Relaxed structures: Be2SnPbSb4

In Be2SnPbSb4, every Sb atom was replaced by P, As or Bi. Each began in the structure of Be2SnPbSb4, and the atoms and the lattice relaxed within its symmetry.

Be2SnPbSb4 (I-4), relaxed in optPBE-vdW (VASP):
{"group": "I-4", "cell": {"a": 6.183, "c": 12.456}, "sites": [["Be", "2a", 0, 0, 0], ["Be", "2c", 0, 0.5, 0.25], ["Pb", "2d", 0, 0.5, 0.75], ["Sb", "8g", 0.1884, 0.7434, 0.1226], ["Sn", "2b", 0, 0, 0.5]]}

Be2SnPbP4 (I-4), relaxed in PBEsol (VASP):
{"group": "I-4", "cell": {"a": 5.413, "c": 10.919}, "sites": [["Be", "2a", 0, 0, 0], ["Be", "2c", 0, 0.5, 0.25], ["P", "8g", 0.1878, 0.7423, 0.1222], ["Pb", "2d", 0, 0.5, 0.75], ["Sn", "2b", 0, 0, 0.5]]}

Be2SnPbP4 (I-4), relaxed in optPBE-vdW (VASP):
{"group": "I-4", "cell": {"a": 5.502, "c": 11.063}, "sites": [["Be", "2a", 0, 0, 0], ["Be", "2c", 0, 0.5, 0.25], ["P", "8g", 0.1874, 0.742, 0.122], ["Pb", "2d", 0, 0.5, 0.75], ["Sn", "2b", 0, 0, 0.5]]}

Be2SnPbAs4 (I-4), relaxed in PBEsol (VASP):
{"group": "I-4", "cell": {"a": 5.622, "c": 11.373}, "sites": [["As", "8g", 0.1867, 0.7425, 0.1222], ["Be", "2a", 0, 0, 0], ["Be", "2c", 0, 0.5, 0.25], ["Pb", "2d", 0, 0.5, 0.75], ["Sn", "2b", 0, 0, 0.5]]}

Be2SnPbAs4 (I-4), relaxed in optPBE-vdW (VASP):
{"group": "I-4", "cell": {"a": 5.727, "c": 11.555}, "sites": [["As", "8g", 0.186, 0.7423, 0.1221], ["Be", "2a", 0, 0, 0], ["Be", "2c", 0, 0.5, 0.25], ["Pb", "2d", 0, 0.5, 0.75], ["Sn", "2b", 0, 0, 0.5]]}

Be2SnPbBi4 (I-4), relaxed in PBEsol (VASP):
{"group": "I-4", "cell": {"a": 6.231, "c": 12.69}, "sites": [["Be", "2a", 0, 0, 0], ["Be", "2c", 0, 0.5, 0.25], ["Bi", "8g", 0.1871, 0.7435, 0.1226], ["Pb", "2d", 0, 0.5, 0.75], ["Sn", "2b", 0, 0, 0.5]]}

Be2SnPbBi4 (I-4), relaxed in optPBE-vdW (VASP):
{"group": "I-4", "cell": {"a": 6.355, "c": 12.917}, "sites": [["Be", "2a", 0, 0, 0], ["Be", "2c", 0, 0.5, 0.25], ["Bi", "8g", 0.1869, 0.7436, 0.1227], ["Pb", "2d", 0, 0.5, 0.75], ["Sn", "2b", 0, 0, 0.5]]}

Be2SnPbBi4 (I-4), held on the lattice of Be2SnPbSb4, relaxed in r2SCAN (VASP):
{"group": "I-4", "cell": {"a": 6.119, "c": 12.318}, "sites": [["Be", "2a", 0, 0, 0], ["Be", "2c", 0, 0.5, 0.25], ["Bi", "8g", 0.1863, 0.7442, 0.1228], ["Pb", "2d", 0, 0.5, 0.75], ["Sn", "2b", 0, 0, 0.5]]}

Be2SnPbBi4 (I-4), held on the lattice of Be2SnPbSb4, relaxed in PBEsol (VASP):
{"group": "I-4", "cell": {"a": 6.067, "c": 12.246}, "sites": [["Be", "2a", 0, 0, 0], ["Be", "2c", 0, 0.5, 0.25], ["Bi", "8g", 0.183, 0.7437, 0.1225], ["Pb", "2d", 0, 0.5, 0.75], ["Sn", "2b", 0, 0, 0.5]]}

Be2SnPbBi4 (I-4), held on the lattice of Be2SnPbSb4, relaxed in optPBE-vdW (VASP):
{"group": "I-4", "cell": {"a": 6.183, "c": 12.458}, "sites": [["Be", "2a", 0, 0, 0], ["Be", "2c", 0, 0.5, 0.25], ["Bi", "8g", 0.1833, 0.7438, 0.1226], ["Pb", "2d", 0, 0.5, 0.75], ["Sn", "2b", 0, 0, 0.5]]}
